Relaxed structures: P42/mnm MgF2(110) on P-421m AgYTe2(100)

5 cells of MgF2(110) on 3 of AgYTe2(100), with [1-11] along [010]; the film is strained by +3.4% and −2.4% in the plane and −0.7% along its normal. The learned potential PET-MAD placed the film on the substrate, for up to three pairs of terminations. DFT then relaxed up to 6 Å on each side of the interface, with the rest of the substrate held and the rest of the film rigid, and the same atoms of each slab alone.

The interface (21 Ag, 120 F, 60 Mg, 42 Te and 21 Y atoms), relaxed in r2SCAN+rVV10:
264
Lattice="0 7.1244 0 -13.9011 0 0 0 0 57.6" pbc="T T F"
Te -10.379 2.335 6.546
Te -5.745 2.335 6.546
Te -1.112 2.335 6.546
Y -12.708 3.375 8.139
Y -8.074 3.375 8.139
Y -3.44 3.375 8.139
Ag -10.1 0.658 8.666
Ag -5.466 0.658 8.666
Ag -0.832 0.658 8.666
Te -10.389 5.102 9.481
Te -5.755 5.102 9.481
Te -1.122 5.102 9.481
Te -12.605 1.523 10.44
Te -7.971 1.523 10.44
Te -3.338 1.523 10.44
Ag -9.312 3.663 11.798
Ag -4.678 3.663 11.798
Ag -0.044 3.663 11.798
Y -10.242 7.074 11.797
Y -5.608 7.074 11.797
Y -0.974 7.074 11.797
Te -12.577 5.682 13.225
Te -7.944 5.682 13.225
Te -3.31 5.682 13.225
Te -10.591 2.12 13.903
Te -5.958 2.12 13.903
Te -1.324 2.12 13.903
Ag -9.267 0 15.345
Ag -4.634 0 15.345
Ag 0 0 15.345
Y -12.964 3.562 15.345
Y -8.33 3.562 15.345
Y -3.696 3.562 15.345
Te -10.591 5.004 16.787
Te -5.958 5.004 16.787
Te -1.324 5.004 16.787
Te -12.577 1.442 17.465
Te -7.944 1.442 17.465
Te -3.31 1.442 17.465
Y -10.205 0 18.907
Y -5.571 0 18.907
Y -0.937 0 18.907
Ag -9.267 3.562 18.907
Ag -4.634 3.562 18.907
Ag 0 3.562 18.907
Te -12.577 5.682 20.349
Te -7.944 5.682 20.349
Te -3.31 5.682 20.349
Te -10.591 2.12 21.027
Te -5.958 2.12 21.027
Te -1.324 2.12 21.027
Ag -9.267 0 22.469
Ag -4.634 0 22.469
Ag 0 0 22.469
Y -12.964 3.562 22.469
Y -8.33 3.562 22.469
Y -3.696 3.562 22.469
Te -10.591 5.004 23.911
Te -5.958 5.004 23.911
Te -1.324 5.004 23.911
Te -12.577 1.442 24.589
Te -7.944 1.442 24.589
Te -3.31 1.442 24.589
Ag -9.467 3.347 25.962
Ag -0.16 3.432 25.973
Y -10.239 7.116 26.034
Y -5.551 7.091 25.98
Ag -4.575 3.503 26.092
Y -0.991 0.072 26.163
Te -7.907 5.391 27.134
Te -12.53 5.556 27.262
Te -3.354 5.646 27.543
Te -6.126 1.752 28.221
Te -10.491 2.057 28.36
Te -1.138 2.571 28.497
Ag -12.935 0.786 28.764
Ag -8.572 0.133 29.171
Ag -5.721 6.401 29.368
Y -8.133 3.624 29.468
Y -12.479 3.978 29.954
Y -2.641 4.841 30.404
Te -0.14 6.468 30.843
Te -5.576 4.125 30.9
Te -9.974 5.476 30.881
F -12.518 3.17 32.093
F -3.478 5.991 32.113
F -6.954 0.269 32.329
F -9.667 1.771 32.294
F -1.616 4.108 32.301
F -4.617 1.274 33.393
F -11.924 0.598 33.479
Mg -8.322 1.004 33.48
F -0.806 1.961 33.467
Mg -11.05 2.351 33.493
F -7.487 2.782 33.527
Mg -13.868 3.724 33.511
Mg -5.621 6.72 33.516
Mg -13.839 0.139 33.623
Mg -5.558 3.141 33.643
Mg -2.727 1.622 33.74
F -3.599 3.456 33.745
Mg -8.345 4.56 33.695
Mg -2.719 5.196 33.725
F -12.971 5.439 33.741
Mg -11.042 5.946 33.661
F -10.28 4.113 33.766
F -9.113 6.37 33.819
F -6.422 4.992 33.856
F -1.878 6.94 33.853
F -12.516 2.962 34.777
F -4.179 5.996 34.794
F -6.863 0.404 34.873
F -9.709 1.667 34.859
F -1.306 4.426 34.857
F -13.825 0.261 35.587
F -2.744 1.669 35.637
F -5.539 3.034 35.591
F -8.332 4.466 35.631
F -11.089 5.977 35.61
Mg -6.92 0.254 36.826
Mg -9.695 1.665 36.823
F -0.517 2.678 36.847
Mg -12.472 3.071 36.801
F -10.553 3.493 36.835
F -3.305 4.124 36.799
Mg -1.341 4.496 36.846
F -13.307 4.901 36.826
F -6.082 5.539 36.828
Mg -4.151 5.946 36.821
F -2.188 6.32 36.802
F -8.852 6.961 36.849
F -4.958 0.633 36.864
Mg -1.34 0.934 36.869
F -11.64 1.264 36.863
F -7.758 2.067 36.886
Mg -4.146 2.379 36.883
Mg -6.924 3.798 36.861
Mg -9.7 5.227 36.862
Mg -12.466 6.648 36.866
F -13.866 0.236 38.122
F -2.745 1.661 38.122
F -5.525 3.086 38.122
F -8.306 4.511 38.122
F -11.086 5.936 38.122
F -6.916 0.237 38.813
F -9.696 1.662 38.813
F -12.476 3.087 38.813
F -1.355 4.512 38.813
F -4.136 5.937 38.813
Mg -13.866 0.238 40.078
F -11.921 0.635 40.079
Mg -8.306 0.95 40.078
F -4.69 1.264 40.078
Mg -2.745 1.662 40.078
F -0.8 2.06 40.079
Mg -11.086 2.375 40.078
F -7.471 2.689 40.078
Mg -5.526 3.087 40.078
F -3.581 3.485 40.079
Mg -13.866 3.8 40.078
F -10.251 4.114 40.078
Mg -8.306 4.512 40.078
F -6.361 4.91 40.079
Mg -2.745 5.224 40.078
F -13.031 5.539 40.078
Mg -11.086 5.937 40.078
F -9.141 6.335 40.079
Mg -5.525 6.649 40.078
F -1.91 6.964 40.078
F -6.915 0.236 41.343
F -9.696 1.661 41.343
F -12.476 3.086 41.343
F -1.355 4.511 41.343
F -4.135 5.936 41.343
F -13.867 0.237 42.035
F -2.746 1.662 42.035
F -5.526 3.087 42.035
F -8.306 4.512 42.035
F -11.086 5.937 42.035
Mg -6.916 0.238 43.3
F -4.971 0.635 43.3
Mg -1.355 0.95 43.3
F -11.641 1.264 43.299
Mg -9.696 1.662 43.3
F -7.751 2.06 43.3
Mg -4.135 2.375 43.3
F -0.52 2.689 43.299
Mg -12.476 3.087 43.3
F -10.531 3.485 43.3
Mg -6.915 3.8 43.3
F -3.3 4.114 43.299
Mg -1.355 4.512 43.3
F -13.312 4.91 43.3
Mg -9.696 5.224 43.3
F -6.08 5.539 43.299
Mg -4.135 5.937 43.3
F -2.191 6.335 43.3
Mg -12.476 6.649 43.3
F -8.861 6.964 43.299
F -13.866 0.236 44.565
F -2.745 1.661 44.565
F -5.525 3.086 44.565
F -8.306 4.511 44.565
F -11.086 5.936 44.565
F -6.916 0.237 45.256
F -9.696 1.662 45.256
F -12.476 3.087 45.256
F -1.355 4.512 45.256
F -4.136 5.937 45.256
F -11.921 0.641 46.532
Mg -8.306 0.949 46.486
F -4.694 1.257 46.527
F -0.8 2.066 46.532
Mg -11.086 2.374 46.486
F -7.474 2.682 46.527
F -3.58 3.491 46.532
Mg -13.866 3.799 46.486
F -10.254 4.106 46.527
F -6.36 4.916 46.532
Mg -2.746 5.224 46.486
F -13.034 5.531 46.527
F -9.14 6.341 46.532
Mg -5.526 6.649 46.486
F -1.913 6.956 46.527
Mg -13.868 0.236 46.572
Mg -2.747 1.661 46.572
Mg -5.527 3.086 46.572
Mg -8.307 4.511 46.572
Mg -11.088 5.936 46.572
F -6.912 0.241 47.77
F -9.693 1.666 47.77
F -12.473 3.091 47.77
F -1.352 4.516 47.77
F -4.132 5.941 47.77
F -13.869 0.231 48.535
F -2.748 1.656 48.535
F -5.528 3.081 48.535
F -8.308 4.506 48.535
F -11.088 5.931 48.535
Mg -6.916 0.236 49.672
Mg -9.696 1.661 49.672
Mg -12.476 3.086 49.672
Mg -1.356 4.511 49.672
Mg -4.136 5.936 49.672
F -4.994 0.593 49.891
Mg -1.353 0.947 49.947
F -11.619 1.302 49.872
F -7.774 2.018 49.891
Mg -4.134 2.372 49.947
F -0.498 2.727 49.872
F -10.554 3.443 49.891
Mg -6.914 3.796 49.947
F -3.279 4.152 49.872
F -13.335 4.868 49.891
Mg -9.694 5.221 49.947
F -6.059 5.577 49.872
F -2.214 6.293 49.891
Mg -12.474 6.646 49.947
F -8.839 7.001 49.872
F -13.86 0.24 51.068
F -2.739 1.665 51.068
F -5.519 3.09 51.068
F -8.299 4.515 51.068
F -11.08 5.94 51.068

The strained slab of P42/mnm MgF2(110) alone (120 F and 60 Mg atoms), relaxed in r2SCAN+rVV10:
180
Lattice="0 7.1244 0 -13.9011 0 0 0 0 32" pbc="T T F"
F -6.907 0.268 6.624
F -9.688 1.693 6.624
F -12.468 3.117 6.624
F -1.347 4.542 6.624
F -4.128 5.967 6.623
Mg -8.312 0.951 7.728
Mg -11.092 2.376 7.728
Mg -13.873 3.801 7.728
Mg -2.752 5.226 7.727
Mg -5.532 6.651 7.727
F -11.95 0.595 7.774
F -0.83 2.02 7.775
F -3.61 3.445 7.774
F -6.39 4.869 7.773
F -13.016 5.577 7.849
F -9.17 6.294 7.773
F -1.895 7.002 7.849
F -4.675 1.302 7.851
F -7.455 2.727 7.851
F -10.235 4.152 7.85
Mg -13.872 0.239 8.008
Mg -2.751 1.663 8.008
Mg -5.531 3.088 8.008
Mg -8.311 4.513 8.008
Mg -11.091 5.938 8.008
F -6.935 0.212 9.152
F -9.715 1.637 9.153
F -12.495 3.062 9.153
F -1.374 4.487 9.152
F -4.155 5.911 9.152
F -13.862 0.255 9.915
F -2.741 1.68 9.915
F -5.521 3.106 9.915
F -8.302 4.53 9.915
F -11.082 5.955 9.915
Mg -6.921 0.237 11.113
F -4.973 0.645 11.142
Mg -9.701 1.662 11.114
F -7.753 2.07 11.143
Mg -12.481 3.087 11.114
F -10.533 3.494 11.143
Mg -1.36 4.512 11.113
F -13.313 4.92 11.143
Mg -4.14 5.937 11.113
F -2.192 6.344 11.143
Mg -1.358 0.954 11.199
F -11.646 1.262 11.167
Mg -4.138 2.379 11.199
F -0.525 2.687 11.167
Mg -6.918 3.804 11.199
F -3.305 4.112 11.167
Mg -9.699 5.229 11.199
F -6.085 5.537 11.167
Mg -12.479 6.654 11.199
F -8.866 6.962 11.168
F -13.871 0.237 12.431
F -2.75 1.662 12.431
F -5.53 3.087 12.431
F -8.311 4.512 12.431
F -11.091 5.937 12.431
F -6.921 0.238 13.122
F -9.701 1.663 13.122
F -12.482 3.088 13.122
F -1.361 4.513 13.122
F -4.141 5.938 13.122
Mg -13.871 0.239 14.387
F -11.927 0.636 14.387
Mg -8.311 0.951 14.387
F -4.696 1.265 14.386
Mg -2.751 1.663 14.387
F -0.806 2.061 14.387
Mg -11.091 2.376 14.387
F -7.476 2.69 14.386
Mg -5.531 3.088 14.387
F -3.586 3.486 14.387
Mg -13.871 3.801 14.387
F -10.256 4.115 14.386
Mg -8.311 4.513 14.387
F -6.366 4.911 14.387
Mg -2.75 5.225 14.387
F -13.036 5.54 14.386
Mg -11.091 5.938 14.387
F -9.146 6.336 14.387
Mg -5.531 6.65 14.387
F -1.915 6.965 14.386
F -6.921 0.237 15.652
F -9.701 1.662 15.652
F -12.481 3.087 15.652
F -1.36 4.512 15.652
F -4.14 5.937 15.652
F -13.872 0.238 16.344
F -2.751 1.663 16.344
F -5.531 3.088 16.344
F -8.311 4.513 16.344
F -11.091 5.938 16.344
Mg -6.921 0.239 17.609
F -4.976 0.636 17.609
Mg -1.36 0.951 17.609
F -11.646 1.265 17.608
Mg -9.701 1.663 17.609
F -7.756 2.061 17.609
Mg -4.141 2.376 17.609
F -0.525 2.69 17.608
Mg -12.481 3.088 17.609
F -10.536 3.486 17.609
Mg -6.921 3.801 17.609
F -3.305 4.115 17.608
Mg -1.36 4.513 17.609
F -13.317 4.911 17.609
Mg -9.701 5.225 17.609
F -6.086 5.54 17.608
Mg -4.141 5.938 17.609
F -2.196 6.336 17.609
Mg -12.481 6.65 17.609
F -8.866 6.965 17.608
F -13.871 0.237 18.873
F -2.75 1.662 18.873
F -5.53 3.087 18.873
F -8.311 4.512 18.873
F -11.091 5.937 18.873
F -6.921 0.238 19.565
F -9.701 1.663 19.565
F -12.482 3.088 19.565
F -1.361 4.513 19.565
F -4.141 5.938 19.565
F -11.926 0.642 20.84
Mg -8.311 0.95 20.795
F -4.699 1.258 20.835
F -0.805 2.067 20.84
Mg -11.091 2.375 20.795
F -7.479 2.683 20.835
F -3.585 3.492 20.84
Mg -13.872 3.8 20.795
F -10.259 4.107 20.835
F -6.365 4.917 20.84
Mg -2.751 5.225 20.795
F -13.04 5.532 20.835
F -9.145 6.342 20.84
Mg -5.531 6.65 20.795
F -1.919 6.957 20.835
Mg -13.873 0.237 20.88
Mg -2.752 1.662 20.88
Mg -5.532 3.087 20.88
Mg -8.313 4.512 20.88
Mg -11.093 5.937 20.88
F -6.918 0.242 22.079
F -9.698 1.667 22.079
F -12.478 3.092 22.079
F -1.357 4.517 22.079
F -4.137 5.942 22.079
F -13.874 0.232 22.844
F -2.753 1.657 22.844
F -5.533 3.082 22.844
F -8.313 4.507 22.844
F -11.094 5.932 22.844
Mg -6.921 0.237 23.981
Mg -9.701 1.662 23.981
Mg -12.482 3.087 23.981
Mg -1.361 4.512 23.981
Mg -4.141 5.936 23.981
F -4.999 0.594 24.2
F -11.624 1.303 24.181
F -7.779 2.019 24.2
F -0.503 2.728 24.181
F -10.559 3.444 24.2
F -3.284 4.153 24.181
F -13.34 4.869 24.2
F -6.064 5.577 24.181
F -2.219 6.294 24.2
F -8.844 7.002 24.181
Mg -1.359 0.948 24.256
Mg -4.139 2.373 24.256
Mg -6.919 3.797 24.256
Mg -9.699 5.222 24.256
Mg -12.48 6.647 24.256
F -13.865 0.241 25.377
F -2.744 1.666 25.377
F -5.524 3.091 25.377
F -8.305 4.516 25.377
F -11.085 5.941 25.377
